Crystal record: PbZn2PSb (P4mm)

This crystal was derived from PbZn2PAs (P4mm; itself a randomly generated crystal) by replacing As by Sb.

How was it computed?
We optimised the atoms and lattice with plane-wave PBE in VASP, keeping the symmetry. For comparison we relaxed it with the machine-learned potential PET-OMAD-S and SCAN (VASP).

Computing times, on virtual CPUs of a shared server
Method | k-points | One run
PBE (VASP) | 8×8×5 | 48 s on 1 CPU
SCAN (VASP) | 8×8×5 | 4.2 min on 1 CPU
PET-OMAD-S | n/a | under 1 s on 1 CPU
One run is the wall time to compute the 5-atom cell from scratch, at fixed geometry with those k-points, plus any analysis of its bands, orbitals and charges, which differs between methods.

A machine-learned potential finds that this structure, once disturbed, distorts and gains at least 79 meV per atom. The density of states is a broadened average over interpolated bands, and can be 20% or more from the value at the Fermi level itself. In a related crystal, the density of states at E_F still moved on a denser k-mesh. The formation energy's elemental references include orthorhombic P.

What does the calculation predict?
Property | PBE | PET-OMAD-S | SCAN
Formation energy (eV/atom) | 0.064 | 0.079 | n/a
Volume per atom (Å³) | 25.95 | 24.57 | 24.61
Density of states at E_F (states/eV per atom) | 0.40 | n/a | 0.39

It has no band gap in PBE.

What is known of its stability?
At 0 K, PET-OMAD-S finds almost no stiffness against one strain. In PBE it is unstable against its elements.

Where are the atoms?
{"space_group": "P4mm (No. 99)", "abc_angstrom": [4.082, 4.082, 7.789], "angles": [90, 90, 90], "sites": [["P", "1a", 0, 0, 0.7991], ["Zn", "2c", 0, 0.5, 0.595], ["Sb", "1b", 0.5, 0.5, 0.3641], ["Pb", "1b", 0.5, 0.5, 0.9469]]}